Relaxed structures: amorphous SiO2/HfO2 with an oxide layer of 75% Sc and 25% Hg

Each slab has the added oxide between SiO2 below and HfO2 above. Learned potentials melted, quenched and relaxed it. DFT then relaxed only its middle, for up to 12 steps.

A slab (Hf24Hg2O107Sc6Si24), relaxed in r2SCAN:
163
Lattice="10.5 0 0 0 10.5 0 0 0 29" pbc="T T F"
O 4.412 6.795 5.399
O 7.144 5.593 5.501
O 6.762 8.245 5.539
O 9.366 8.758 5.548
O 7.743 0.365 5.733
O 1.712 7.989 5.73
O 1.966 5.513 5.935
Si 6.051 6.814 5.914
O 9.973 4.476 5.982
Si 2.872 6.86 6.12
Si 7.913 9.271 6.128
O 7.751 3.126 6.278
Si 8.308 4.665 6.304
O 5.55 1.588 6.409
Si 0.274 8.526 6.367
Si 7.18 1.645 6.608
Si 0.908 4.649 6.841
O 0.64 10.018 6.859
O 3.124 0.401 6.96
O 1.903 3.441 7.364
Si 4.538 0.977 7.527
O 5.881 6.712 7.526
O 10.245 7.582 7.567
O 8.402 5.485 7.702
O 3.268 7.054 7.698
Si 1.796 0.036 7.83
O 7.734 9.245 7.777
O 4.245 4.676 7.902
O 7.498 1.3 8.186
O 0.429 5.288 8.274
Si 4.544 6.226 8.284
Si 3.195 3.532 8.376
Si 9.655 6.299 8.352
O 5.365 10.351 8.377
O 4.045 2.17 8.485
O 1.057 1.199 8.724
Si 6.973 10.341 8.735
O 2.264 9.379 8.875
O 2.674 4.004 9.795
O 4.838 6.395 9.855
O 9.483 6.49 9.959
Si 0.375 1.209 10.226
O 7.112 9.886 10.246
O 9.31 1.461 10.48
O 8.967 3.994 10.45
Si 2.009 9.296 10.462
O 6.832 2.221 10.692
O 0.586 10.159 10.807
O 1.813 7.816 10.934
O 1.189 2.269 11.146
Si 8.331 2.655 11.122
Si 9.686 5.308 11.099
Si 1.899 3.734 11.164
Hg 5.031 2.856 11.344
O 3.125 10.155 11.285
O 0.811 4.912 11.395
Si 5.422 6.426 11.382
O 6.409 7.717 11.549
Si 6.75 9.298 11.722
O 5.919 5.007 11.98
O 3.152 3.569 12.209
O 4.166 6.624 12.375
O 5.471 10.089 12.397
O 9.073 5.684 12.503
O 8.02 9.635 12.633
O 8.448 2.791 12.742
Sc 2.3 7.252 12.737
Sc 9.96 9.587 12.701
Si 3.883 10.16 12.737
O 0.508 8.031 13.409
O 0.261 0.53 13.622
O 3.515 0.985 13.606
Sc 4.362 4.738 13.559
O 3.33 8.87 13.568
O 2.561 5.718 14.005
Sc 7.295 2.08 14.226
Sc 9.047 4.693 14.211
Hf 1.636 1.699 14.325
O 5.574 3.092 14.299
O 0.412 3.35 14.508
O 0.002 5.935 14.879
Si 0.138 7.573 14.947
Hg 4.54 7.669 14.915
O 3.031 3.284 15.075
O 6.336 0.704 15.347
Hf 1.6 4.716 15.345
O 5.013 5.576 15.255
O 9.27 8.335 15.275
O 7.842 5.92 15.447
O 7.952 3.376 15.478
Sc 4.498 1.945 15.606
O 6.38 8.506 15.699
O 1.447 7.855 15.862
O 2.083 0.996 16.079
Hf 6.469 4.663 16.249
Si 6.418 9.981 16.415
Hf 8.046 7.579 16.695
O 5.272 3.056 17.148
O 1.507 5.25 17.274
O 7.776 9.72 17.269
O 5.054 10.207 17.251
O 9.884 6.787 17.395
O 6.392 6.195 17.612
O 0.077 9.669 17.738
O 0.744 2.792 17.916
Hf 1.467 7.722 17.873
Hf 1.515 0.642 17.994
O 3.297 6.892 18.183
O 2.539 9.398 18.43
Si 1.536 4.15 18.454
O 3.235 1.262 18.844
O 8.525 4.435 18.822
O 8.355 1.234 18.879
O 3.023 3.971 18.964
Hf 4.92 6.356 19.046
O 8.246 7.939 18.983
Hf 9.111 9.884 19.028
Hf 4.645 2.772 19.113
Hf 4.389 9.963 19.134
Hf 9.491 2.751 19.189
Hf 9.337 6.269 19.219
O 0.49 4.63 19.624
O 0.446 7.689 19.633
O 5.429 8.184 19.618
O 0.3 0.959 19.654
O 5.606 1.026 19.684
O 5.586 4.5 19.679
O 4.408 2.775 21.292
O 9.662 2.774 21.268
O 4.407 6.274 21.291
O 9.661 6.272 21.268
O 4.407 9.774 21.292
O 9.661 9.773 21.268
O 1.69 2.767 21.477
O 6.935 2.776 21.476
O 1.689 6.269 21.475
O 6.934 6.274 21.476
O 1.69 9.77 21.477
O 6.932 9.775 21.478
Hf 0.576 1.018 21.756
Hf 5.82 1.025 21.773
Hf 0.576 4.518 21.753
Hf 5.82 4.524 21.774
Hf 0.575 8.019 21.753
Hf 5.82 8.023 21.773
Hf 3.155 2.768 22.875
Hf 8.412 2.773 22.856
Hf 3.154 6.268 22.873
Hf 8.412 6.272 22.855
Hf 3.156 9.768 22.875
Hf 8.411 9.773 22.856
O 4.45 1.022 23.248
O 9.703 1.023 23.224
O 4.451 4.522 23.249
O 9.706 4.52 23.224
O 4.451 8.02 23.248
O 9.705 8.024 23.223
O 2.007 1.018 23.296
O 7.264 1.026 23.291
O 2.008 4.518 23.291
O 7.266 4.525 23.292
O 2.007 8.018 23.291
O 7.266 8.023 23.29

A slab (Hf24Hg2O107Sc6Si24), relaxed in r2SCAN:
163
Lattice="10.5 0 0 0 10.5 0 0 0 29" pbc="T T F"
O 4.008 6.889 5.389
O 0.987 2.714 5.527
O 1.86 5.415 5.515
O 1.375 8.033 5.573
O 0.278 0.039 5.72
O 5.607 4.732 5.759
O 6.736 7.254 5.774
O 9.162 8.438 5.927
Si 2.464 6.873 5.986
O 5.872 1.86 6.11
Si 0.933 4.253 6.149
Si 5.41 6.345 6.083
Si 0.179 8.973 6.226
O 9.908 4.815 6.254
Si 1.073 1.298 6.379
O 6.916 9.828 6.373
O 2.594 0.757 6.6
Si 6.163 3.413 6.577
O 7.766 3.491 6.595
Si 7.649 8.38 6.565
Si 6.219 0.589 7.107
Si 8.824 4.387 7.395
O 2.664 7.051 7.606
O 1.383 4.031 7.678
O 5.21 6.527 7.682
O 4.829 0.07 7.803
O 0.377 8.959 7.824
O 0.527 1.597 7.909
Si 3.307 0.58 8.055
O 5.564 3.476 8.077
O 8.032 5.595 8.075
O 7.292 1.156 8.219
O 7.77 8.082 8.175
Si 3.836 6.4 8.533
O 9.531 3.603 8.635
O 3.392 2.081 8.677
Si 0.557 3.048 8.657
O 3.46 4.846 8.655
Si 4.21 3.451 8.941
O 2.446 10.055 9.017
Si 7.84 6.755 9.148
Si 0.926 9.537 9.261
Si 7.23 0.725 9.816
O 9.174 6.93 10.025
O 0.163 0.197 10.148
O 1.198 3.051 10.132
O 4.207 6.727 10.076
O 6.684 6.254 10.168
O 1.036 5.678 10.332
O 0.96 8.271 10.264
O 5.778 0.386 10.351
O 4.897 4.029 10.393
O 8.32 1.815 10.471
O 8.202 9.966 10.461
Si 0.118 6.963 10.688
Si 5.276 5.609 10.753
Si 9.308 0.588 10.942
Si 1.064 4.284 11.19
Sc 5.185 9.55 11.773
O 10.156 4.166 11.942
O 2.297 4.326 12.252
O 10.381 7.01 12.321
O 3.611 8.437 12.294
O 5.273 5.751 12.361
O 9.6 0.926 12.527
O 4.899 0.439 13.031
O 6.255 8.24 12.973
Hg 1.491 7.936 13.253
Sc 9.678 5.227 13.43
Sc 4.374 7.27 13.624
O 5.722 2.921 13.675
O 7.731 5.934 13.661
Si 8.85 1.643 13.774
Si 2.396 4.433 13.894
O 7.359 0.911 14
Si 5.725 1.354 14.027
O 8.776 3.266 14.073
Sc 5.909 4.76 14.094
Si 7.194 7.447 14.058
O 3.719 5.296 14.337
O 0.976 5.084 14.418
O 2.586 2.922 14.498
O 8.439 8.305 14.59
O 2.829 8.1 14.863
O 5.973 7.005 15.141
O 9.48 1.22 15.214
O 5.08 1.106 15.516
Sc 8.344 9.952 15.632
Hf 3.161 1.784 15.923
O 6.813 4.067 16.017
O 1.775 0.475 16.156
Hf 8.615 3.08 16.177
Hg 2.081 7.015 16.372
O 6.658 9.547 16.435
O 7.547 1.759 17.209
O 9.442 4.734 17.203
Sc 5.791 7.743 17.25
O 2.331 2.923 17.373
O 9.378 9.624 17.365
O 4.446 5.688 17.525
O 4.39 9.395 17.563
O 10.076 2.231 17.651
O 4.781 2.279 17.671
Hf 0.645 0.127 17.756
Hf 5.869 0.396 17.77
Hf 5.869 4.274 17.794
O 1.593 5.833 17.953
O 6.957 6.064 18.021
Hf 0.737 3.954 18.104
O 1.536 8.911 18.25
O 6.708 8.592 18.759
Hf 8.571 5.566 19.021
O 2.073 0.764 19.075
Hf 8.533 2.041 19.146
O 7.374 3.771 19.085
Hf 3.341 2.322 19.197
Hf 3.268 5.649 19.173
Hf 8.476 9.209 19.179
Hf 3.224 9.377 19.162
O 7.26 0.515 19.312
O 9.387 7.381 19.533
O 9.843 0.426 19.622
O 4.558 0.526 19.621
O 2.048 3.938 19.637
O 4.614 4.075 19.61
O 4.014 7.491 19.604
O 9.863 3.975 19.662
O 3.339 2.222 21.301
O 8.59 2.226 21.289
O 3.339 5.721 21.301
O 8.593 5.728 21.286
O 3.336 9.229 21.301
O 8.589 9.236 21.287
O 0.621 2.227 21.492
O 5.867 2.224 21.495
O 0.622 5.724 21.488
O 5.867 5.727 21.487
O 0.619 9.228 21.494
O 5.865 9.227 21.488
Hf 4.751 0.475 21.784
Hf 10.005 0.478 21.774
Hf 4.754 3.974 21.781
Hf 10.007 3.974 21.771
Hf 4.753 7.476 21.781
Hf 10.009 7.476 21.77
Hf 2.091 2.223 22.887
Hf 7.345 2.224 22.877
Hf 2.09 5.721 22.885
Hf 7.344 5.727 22.871
Hf 2.089 9.225 22.887
Hf 7.342 9.227 22.873
O 8.639 0.478 23.25
O 8.638 3.977 23.242
O 8.64 7.479 23.239
O 0.943 0.476 23.308
O 3.387 0.474 23.262
O 6.197 0.473 23.306
O 0.943 3.976 23.308
O 3.388 3.971 23.257
O 6.198 3.979 23.302
O 0.946 7.473 23.302
O 3.388 7.474 23.257
O 6.199 7.477 23.301

A slab (Hf24Hg2O107Sc6Si24), relaxed in r2SCAN:
163
Lattice="10.5 0 0 0 10.5 0 0 0 29" pbc="T T F"
O 7.545 0.778 5.271
O 10.329 0.141 5.387
O 1.851 8.677 5.498
O 4.796 1.503 5.614
O 2.401 5.958 5.716
O 2.276 0.732 5.764
O 6.737 3.185 5.783
Si 8.825 0.057 5.999
Si 6.364 1.635 6.028
O 4.416 7.71 6
O 8.548 8.969 5.994
Si 1.202 10.078 6.092
O 6.147 5.694 6.194
Si 2.773 7.508 6.152
O 2.776 3.269 6.274
Si 3.366 1.736 6.381
O 0.393 4.509 6.731
Si 2.027 4.667 6.684
Si 6.69 4.343 6.895
O 9.346 6.672 6.935
Si 5.548 6.995 6.956
Si 8.456 7.984 7.26
O 8.212 4.478 7.438
O 8.913 0.657 7.531
Si 9.656 5.201 7.546
O 6.854 7.806 7.468
O 6.475 1.238 7.61
O 0.888 9.844 7.682
O 2.497 7.604 7.751
O 3.584 1.217 7.897
O 5.593 3.934 8.037
O 2.55 5.073 8.172
O 4.798 6.534 8.316
Si 7.773 1.135 8.593
O 9.142 8.653 8.564
Si 3.217 6.475 8.662
Si 0.05 9.358 8.985
O 10.115 5.268 9.094
O 8.374 2.47 9.256
Si 3.536 0.909 9.46
Si 5.271 3.481 9.644
O 3.588 9.762 9.653
O 7.491 0.09 9.808
O 4.798 1.894 9.909
O 1.028 8.469 9.861
O 10.076 0.094 9.979
O 2.163 1.323 10.184
O 4.181 4.53 10.173
O 3.091 7.121 10.161
Si 2.577 8.659 10.316
Hg 2.426 3.371 10.413
O 6.556 3.515 10.681
Si 9.888 5.379 10.713
Si 8.049 2.934 10.78
Si 8.732 0.132 10.881
O 9.027 4.117 11.211
O 9.179 6.769 11.185
O 0.81 5.15 11.519
O 8.413 1.568 11.693
O 2.372 9.146 11.858
O 8.845 9.38 11.881
Si 8.725 7.824 12.353
O 4.822 8.689 12.521
O 2.31 3.264 12.833
O 7.175 7.692 12.797
Si 1.321 4.528 12.969
Si 3.454 9.435 13.012
O 3.752 0.395 13.536
Si 6.157 8.737 13.487
O 9.543 7.558 13.718
O 7.6 3.73 13.831
O 5.245 5.34 13.837
O 2.176 5.712 13.776
O 6.63 10.244 13.839
Hg 0.907 8.076 13.98
O 0.133 4.272 14.066
O 2.854 8.525 14.28
Sc 3.442 2.214 14.371
Sc 4.026 6.702 14.431
Sc 7.343 1.632 14.47
Si 6.202 4.285 14.533
O 5.443 2.813 14.659
O 5.488 8.22 14.904
Hf 8.918 4.17 15.449
O 8.906 2.244 15.537
O 2.251 3.075 15.598
Hf 1.65 4.861 15.692
Sc 5.153 10.161 15.74
O 6.965 4.935 15.868
O 3.26 6.019 16.096
O 3.613 0.822 16.155
O 6.68 0.825 16.224
O 10.33 5.577 16.181
O 8.772 4.261 17.68
O 1.7 4.54 17.829
O 5.053 7.263 17.759
O 8.607 9.62 17.818
O 1.58 9.688 17.786
O 5.006 4.7 17.903
Sc 6.693 5.996 17.948
O 8.569 6.866 17.934
O 5.118 10.042 17.871
O 1.52 6.995 17.966
Sc 10.33 0.265 18.112
Hf 7.143 0.518 18.138
Hf 3.057 0.573 18.05
Hf 10.281 5.848 18.215
Hf 3.418 6.06 18.153
O 1.258 1.693 18.395
O 8.907 1.554 18.671
O 6.573 2.248 19.017
O 3.576 2.234 19.129
Hf 1.759 3.326 19.38
Hf 8.427 3.33 19.359
Hf 5.1 3.508 19.428
Hf 8.541 8.323 19.408
Hf 1.553 8.431 19.418
Hf 5.1 8.565 19.363
O 6.754 7.379 19.597
O 3.375 7.43 19.669
O 10.348 4.347 19.789
O 6.88 4.67 19.831
O 10.301 7.271 19.75
O 3.298 9.945 19.824
O 3.311 4.697 19.893
O 10.377 9.838 19.864
O 6.859 9.906 19.859
O 1.589 3.469 21.531
O 5.09 3.468 21.528
O 8.593 3.47 21.526
O 1.582 8.72 21.523
O 5.091 8.719 21.523
O 8.601 8.72 21.523
O 1.589 0.747 21.718
O 5.091 0.744 21.719
O 8.592 0.747 21.715
O 1.588 5.995 21.72
O 5.089 5.993 21.72
O 8.59 5.996 21.715
Hf 3.337 4.879 22.013
Hf 6.84 4.88 22.01
Hf 10.338 4.878 22.011
Hf 3.338 10.133 22.007
Hf 6.843 10.131 22.005
Hf 10.341 10.128 22.009
Hf 1.589 2.213 23.113
Hf 5.091 2.216 23.11
Hf 8.592 2.214 23.109
Hf 1.587 7.467 23.108
Hf 5.09 7.466 23.107
Hf 8.592 7.466 23.106
O 3.34 1.067 23.534
O 6.841 1.067 23.533
O 10.34 1.063 23.536
O 3.34 3.509 23.486
O 6.842 3.508 23.481
O 10.336 3.506 23.485
O 3.338 6.32 23.535
O 6.84 6.318 23.534
O 10.337 6.314 23.536
O 3.336 8.759 23.475
O 6.843 8.759 23.475
O 10.341 8.758 23.486

A slab (Hf24Hg2O107Sc6Si24), relaxed in r2SCAN:
163
Lattice="10.5 0 0 0 10.5 0 0 0 28" pbc="T T F"
O 3.939 5.173 5.04
O 6.318 6.711 5.017
O 8.316 8.392 5.196
O 9.181 1.003 5.337
O 1.421 1.264 5.271
O 1.202 4.577 5.336
O 3.978 0.631 5.472
O 8.992 4.563 5.534
O 10.44 6.802 5.543
O 5.67 9.144 5.504
O 0.269 9.429 5.472
O 6.534 1.057 5.696
Si 5.37 5.598 5.709
Si 6.825 8.054 5.779
Si 0.126 0.5 5.855
O 6.305 4.277 5.865
Si 2.709 4.539 5.928
Si 9.786 8.22 5.902
Si 10.389 5.257 6.016
Si 5.329 0.082 6.146
Si 2.78 1.459 6.14
O 3.137 3.019 6.225
Si 7.97 1.132 6.419
Si 7.769 4.099 6.524
O 8.038 2.604 7.054
O 4.993 6.322 7.11
O 2.613 5.385 7.312
O 7.034 8.044 7.407
O 0.086 0.824 7.467
O 9.595 8.329 7.518
O 8.042 10.459 7.531
O 2.591 0.856 7.641
O 10.423 5.112 7.651
O 5.168 0.045 7.769
O 7.86 4.992 7.873
Si 8.206 8.943 8.096
Si 3.793 6.082 8.153
Si 1.27 0.757 8.568
Si 9.235 4.966 8.743
Hg 5.635 1.655 8.765
O 3.195 7.488 8.813
O 1.462 9.686 9.081
O 4.322 5.151 9.347
O 9.191 6.37 9.546
O 6.197 3.268 9.739
O 8.181 9.155 9.672
O 1.031 1.665 9.845
O 9.491 3.809 9.841
Si 2.202 8.406 9.765
O 1.054 7.38 10.278
Si 4.998 4.124 10.364
Si 10.151 6.813 10.765
O 3.85 3.203 11.117
O 2.926 9 11.104
Si 8.009 8.79 11.23
Si 1.016 1.568 11.478
Si 9.805 3.976 11.452
O 9.276 7.862 11.614
O 6.533 8.435 11.642
O 10.356 5.495 11.688
O 5.46 4.791 11.818
O 0.535 3.037 11.918
O 2.429 0.989 11.988
O 10.457 0.537 12.104
O 8.461 3.738 12.302
O 8.204 10.098 12.286
Si 2.937 9.991 12.398
Si 4.191 3.864 12.599
O 4.442 10.188 12.939
Sc 6.296 9.772 13.149
O 3.035 4.685 13.251
Si 9.521 10.43 13.271
O 5.244 2.941 13.519
Hf 6.947 4.249 13.485
O 7.514 6.262 13.471
O 2.24 9.381 13.736
O 10.079 9.07 13.894
Hg 9.455 6.312 14.115
O 5.37 5.567 14.439
O 5.777 8.25 14.358
O 9.039 0.823 14.5
Si 6.397 6.786 14.628
O 0.791 6.563 14.76
O 6.409 0.473 14.89
Sc 4.059 9.205 15.023
Sc 3.274 5.448 15.102
O 7.678 3.87 15.223
Hf 0.997 8.465 15.173
O 3.008 7.54 15.388
O 3.654 0.613 15.519
Hf 4.999 2.036 15.524
O 3.707 3.586 15.624
O 7.254 6.852 15.968
Hf 8 0.589 16.247
O 9.91 8.742 16.72
O 6.754 1.993 16.946
O 1.848 9.288 16.924
O 9.36 2.018 17.043
O 1.917 5.466 17.044
O 4.442 5.821 17.05
O 4.433 9.082 17.098
O 1.76 1.961 17.221
Hf 8.377 3.792 17.18
O 9.382 5.615 17.197
Hf 8.425 7.533 17.434
O 7.343 9.534 17.45
O 4.308 2.07 17.458
Sc 3.058 7.316 17.484
Hf 3.067 0.399 17.594
Sc 2.915 3.686 17.567
O 6.821 4.158 18.344
Hf 0.316 2.008 18.643
Hf 0.5 5.54 18.585
Hf 5.688 9.007 18.644
Hf 0.455 9.148 18.646
Hf 5.517 5.666 18.67
O 6.832 7.249 18.669
Sc 5.701 2.388 18.769
O 1.52 7.357 18.781
O 9.496 3.745 19.023
O 1.467 3.808 18.973
O 1.697 0.247 19.064
O 4.626 0.267 19.107
O 9.64 0.267 19.096
O 9.546 7.472 19.126
O 4.358 3.941 19.157
O 4.339 7.421 19.153
O 0.275 2.089 20.781
O 5.525 2.09 20.783
O 0.275 5.599 20.779
O 5.525 5.595 20.783
O 0.277 9.096 20.78
O 5.526 9.096 20.783
O 2.998 2.099 20.977
O 8.247 2.1 20.976
O 2.998 5.599 20.977
O 8.246 5.599 20.975
O 2.998 9.098 20.976
O 8.249 9.097 20.976
Hf 4.114 0.348 21.266
Hf 9.364 0.349 21.264
Hf 4.112 3.849 21.269
Hf 9.361 3.85 21.266
Hf 4.113 7.35 21.266
Hf 9.363 7.349 21.264
Hf 1.527 2.096 22.365
Hf 6.778 2.096 22.367
Hf 1.526 5.598 22.365
Hf 6.778 5.598 22.367
Hf 1.527 9.097 22.365
Hf 6.779 9.097 22.366
O 0.234 0.348 22.737
O 5.485 0.349 22.739
O 0.235 3.85 22.735
O 5.485 3.848 22.74
O 0.234 7.35 22.737
O 5.485 7.352 22.739
O 2.675 0.348 22.79
O 7.926 0.347 22.789
O 2.675 3.848 22.793
O 7.926 3.849 22.793
O 2.675 7.348 22.791
O 7.926 7.346 22.791

A slab (Hf24Hg2O107Sc6Si24), relaxed in r2SCAN:
163
Lattice="10.5 0 0 0 10.5 0 0 0 29" pbc="T T F"
O 1.486 5.811 5.22
O 1.448 0.438 5.513
O 2.027 2.975 5.476
O 0.643 8.482 5.576
O 9.312 0.175 5.894
O 3.98 1.221 5.891
Si 1.259 4.335 5.933
O 10.128 4.132 5.972
O 6.756 0.891 6.056
Si 1.515 7.2 6.129
O 5.111 9.277 6.137
Si 0.287 9.986 6.135
Si 2.407 1.551 6.209
O 3.102 7.544 6.342
Si 5.26 0.381 6.462
Si 8.188 0.898 6.868
Si 4.492 8.036 7.02
O 7.865 5.227 7.149
O 8.543 2.497 7.195
Si 9.067 4.085 7.228
O 5.612 6.841 7.216
O 1.867 4.511 7.436
O 0.76 6.857 7.535
O 2.063 1.444 7.84
O 0.387 9.993 7.759
Si 6.961 6.324 8.015
O 5.217 0.581 8.062
O 8.077 10.421 8.214
Si 0.943 5.465 8.356
O 7.754 7.709 8.447
O 10.018 4.666 8.479
O 4.125 8.691 8.477
Si 0.948 0.635 8.76
O 6.407 5.448 9.225
Si 4.861 9.972 9.17
O 10.204 1.533 9.344
Si 7.809 9.162 9.251
O 8.052 3.214 9.464
O 1.649 5.615 9.79
O 6.276 9.456 9.85
O 1.661 10.439 10.027
Si 7.047 4.289 10.12
Si 8.893 1.998 10.223
O 4.154 0.293 10.422
O 8.897 8.914 10.452
O 5.756 3.41 10.599
O 7.841 0.922 10.757
O 0.642 7.594 11.085
O 7.894 5.121 11.226
Si 2.729 10.256 11.232
Si 1.299 6.122 11.284
O 9.427 2.768 11.567
Sc 5.997 0.754 11.671
Si 9.812 8.316 11.673
O 3.186 8.852 11.762
O 0.081 5.231 11.899
Si 5.404 3.423 12.191
O 2.595 5.96 12.23
Si 9.041 5.542 12.29
O 5.096 4.949 12.53
O 8.954 7.158 12.491
O 2.046 0.568 12.573
O 4.367 2.278 12.585
O 6.858 2.751 12.694
O 10.384 9.438 12.695
Si 8.48 2.917 12.858
O 5.545 10.076 12.972
Si 3.791 5.601 13.286
O 8.693 4.441 13.498
Si 1.117 10.027 13.616
Sc 4.09 8.836 13.651
O 8.901 1.807 13.907
O 4.382 6.898 14.023
Sc 2.74 2.435 14.129
O 3.331 4.363 14.239
O 2.194 9.098 14.306
O 0.807 2.917 14.574
O 0.406 0.412 14.783
Si 10.153 1.839 14.97
O 6.239 2.572 15.527
O 5.256 8.982 15.49
Hg 5.834 0.533 15.647
O 6.342 5.323 15.558
Sc 7.767 3.949 15.761
O 3.44 2.255 15.931
Sc 4.717 3.975 15.936
O 9.168 5.38 16.206
Hf 5.538 7.092 16.199
O 9.325 2.285 16.276
Hg 0.65 4.675 16.283
O 3.967 5.826 16.412
O 7.207 7.399 17.612
O 7.437 3.847 17.792
O 2.105 4.079 17.77
O 7.409 0.354 17.919
O 2.155 0.36 17.959
O 4.675 0.416 17.991
O 4.667 3.791 17.983
O 2.158 7.424 18.044
O 4.695 7.526 18.039
O 9.895 0.299 18.077
Hf 3.355 2.009 18.141
O 9.797 7.476 18.076
Hf 8.697 5.689 18.249
Hf 8.711 2.064 18.324
O 9.857 3.893 18.298
Hf 3.307 5.775 18.346
Sc 3.285 9.192 18.436
Hf 8.634 9.176 18.377
Hf 0.815 0.395 19.53
Hf 5.996 0.397 19.509
Hf 6.04 3.854 19.489
O 1.938 2.22 19.624
Hf 0.82 3.924 19.613
O 7.138 5.658 19.602
Hf 0.759 7.437 19.553
Hf 6.022 7.416 19.561
O 7.174 2.16 19.711
O 1.88 5.648 19.836
O 7.192 9.086 19.753
O 4.633 2.126 19.935
O 4.634 5.667 19.939
O 1.875 9.169 19.872
O 9.906 2.066 20.005
O 9.86 5.738 19.99
O 4.669 9.168 20.011
O 9.853 9.159 20.012
O 0.531 0.411 21.654
O 5.784 0.401 21.666
O 0.533 3.908 21.658
O 5.788 3.904 21.664
O 0.536 7.405 21.659
O 5.788 7.396 21.669
O 3.257 0.396 21.85
O 8.504 0.411 21.858
O 3.258 3.896 21.852
O 8.506 3.913 21.863
O 3.262 7.395 21.857
O 8.506 7.408 21.861
Hf 4.374 2.148 22.144
Hf 9.62 2.161 22.143
Hf 4.376 5.644 22.147
Hf 9.621 5.66 22.147
Hf 4.374 9.147 22.149
Hf 9.619 9.16 22.141
Hf 1.784 0.399 23.238
Hf 1.785 3.897 23.242
Hf 1.786 7.397 23.243
Hf 7.036 0.406 23.252
Hf 7.035 3.906 23.254
Hf 7.037 7.404 23.256
O 0.492 2.156 23.614
O 5.741 2.156 23.621
O 5.738 5.648 23.629
O 0.49 5.655 23.62
O 0.488 9.16 23.612
O 5.738 9.153 23.628
O 2.933 2.145 23.665
O 8.184 2.158 23.674
O 2.931 5.644 23.666
O 8.184 5.66 23.68
O 2.929 9.146 23.666
O 8.181 9.158 23.671

A slab (Hf24Hg2O107Sc6Si24), relaxed in r2SCAN:
163
Lattice="10.5 0 0 0 10.5 0 0 0 29" pbc="T T F"
O 3.78 10.468 5.439
O 1.109 0.936 5.518
O 9.047 0.356 5.728
O 6.567 9.819 5.698
O 8.426 7.992 5.856
Si 2.573 0.771 6.199
Si 8.095 9.594 6.23
Si 10.237 1.318 6.353
O 10.096 2.97 6.363
O 6.473 6.124 6.355
Si 5.128 10.182 6.363
O 3.135 2.263 6.537
O 8.878 5.301 6.602
Si 7.968 6.648 6.712
O 5.051 3.951 6.882
O 5.435 1.147 7.045
O 4.681 8.892 7.248
Si 4.541 2.48 7.333
Si 9.962 4.317 7.325
Si 5.628 5.337 7.505
O 0.673 5.413 7.605
O 2.347 10.496 7.634
O 8.275 9.634 7.843
O 10.433 0.871 7.907
O 2.32 7.533 8.023
O 4.578 6.407 8.113
O 7.896 7.128 8.281
Si 3.906 7.888 8.262
Si 0.96 6.769 8.498
O 10.276 7.886 8.486
Si 1.273 0.52 8.738
O 6.603 4.826 8.704
O 9.624 3.639 8.772
Si 8.754 8.41 8.794
O 4.354 2.448 8.94
O 1.812 1.921 9.344
O 4.129 8.408 9.759
Si 3.085 2.701 9.985
O 2.749 4.286 10.02
O 1.029 10.017 9.989
O 1.141 6.338 10.071
Si 6.857 5.186 10.204
O 8.473 8.946 10.263
Si 9.509 3.694 10.373
O 6.727 6.735 10.595
O 8.315 4.719 10.737
O 5.654 4.389 10.939
O 9.079 2.241 10.974
Si 1.685 5.089 10.968
O 0.354 4.109 11.168
Si 4.028 8.715 11.346
O 3.134 2.233 11.55
Si 1.198 9.626 11.574
O 2.424 8.568 11.736
O 4.631 10.149 11.662
Si 8.613 9.211 11.839
O 10.218 9.133 12.141
O 7.957 0.213 12.199
Si 6.448 7.058 12.151
O 4.913 7.587 12.185
Si 8.218 1.852 12.265
O 6.754 2.623 12.346
O 2.262 5.461 12.429
O 1.594 0.376 12.491
Si 5.881 4.081 12.494
O 7.693 8.065 12.576
Si 2.546 1.604 12.944
O 6.541 5.6 12.992
Sc 5.578 0.56 13.131
O 4.531 3.793 13.255
O 8.89 2.269 13.664
O 3.819 1.299 13.928
O 1.49 2.401 13.948
Hg 0.584 4.29 13.969
O 6.046 9.593 14.152
Sc 3.65 5.325 14.336
Hg 9.474 6.288 14.729
O 6.515 1.799 14.87
O 4.829 7.119 14.98
Si 8.074 2.173 15.14
Sc 4.693 2.685 15.325
O 5.461 4.428 15.347
O 3.553 7.095 15.617
O 2.977 4.101 15.747
O 8.938 0.951 15.814
O 8.367 3.633 15.82
O 7.842 7.31 15.773
Sc 0.747 1.678 15.916
Sc 6.023 8.883 15.87
Sc 6.233 5.941 16.113
O 1.758 0.167 16.263
O 4.543 9.56 17.301
O 4.468 2.171 17.425
O 7.295 9.402 17.415
O 1.946 2.333 17.534
O 5.72 7.506 17.47
O 9.913 2.241 17.649
O 9.8 5.728 17.578
O 7.275 2.162 17.68
O 4.689 5.418 17.697
O 7.402 5.629 17.715
Hf 3.623 7.437 17.73
O 9.761 9.216 17.662
Hf 3.057 0.445 17.806
Hf 8.51 7.514 17.791
Hf 8.49 0.508 17.888
Hf 8.434 3.861 17.905
Hf 3.155 4.019 17.917
O 2.193 5.989 18.049
O 2.237 8.789 18.297
Hf 5.783 2.178 19.13
Hf 0.512 5.623 19.133
Hf 5.881 9.224 19.066
Hf 0.655 2.257 19.208
Hf 5.983 5.816 19.214
Hf 0.542 9.322 19.186
O 1.73 0.532 19.344
O 6.994 0.403 19.383
O 6.936 3.938 19.393
O 1.726 3.968 19.415
O 7.257 7.569 19.438
O 10.062 7.455 19.548
O 4.454 0.425 19.555
O 9.714 0.493 19.592
O 4.382 3.782 19.609
O 9.699 3.968 19.591
O 4.459 7.472 19.602
O 0.36 2.2 21.268
O 5.613 2.2 21.274
O 0.363 5.696 21.267
O 5.612 5.701 21.275
O 0.362 9.197 21.268
O 5.616 9.197 21.273
O 3.087 2.203 21.471
O 8.333 2.201 21.462
O 3.086 5.703 21.469
O 8.335 5.703 21.462
O 3.085 9.204 21.47
O 8.337 9.201 21.462
Hf 9.45 3.952 21.748
Hf 9.451 7.452 21.749
Hf 4.201 0.453 21.762
Hf 9.45 0.453 21.75
Hf 4.202 3.954 21.759
Hf 4.199 7.455 21.761
Hf 1.614 2.201 22.855
Hf 6.867 2.199 22.856
Hf 1.613 5.699 22.855
Hf 6.869 5.702 22.856
Hf 1.612 9.201 22.856
Hf 6.869 9.198 22.856
O 0.321 0.451 23.224
O 5.575 0.451 23.231
O 0.32 3.952 23.223
O 5.574 3.954 23.231
O 0.32 7.452 23.224
O 5.573 7.456 23.231
O 2.761 0.452 23.285
O 8.016 0.45 23.278
O 2.762 3.952 23.283
O 8.014 3.952 23.275
O 8.017 7.45 23.279
O 2.76 7.452 23.284
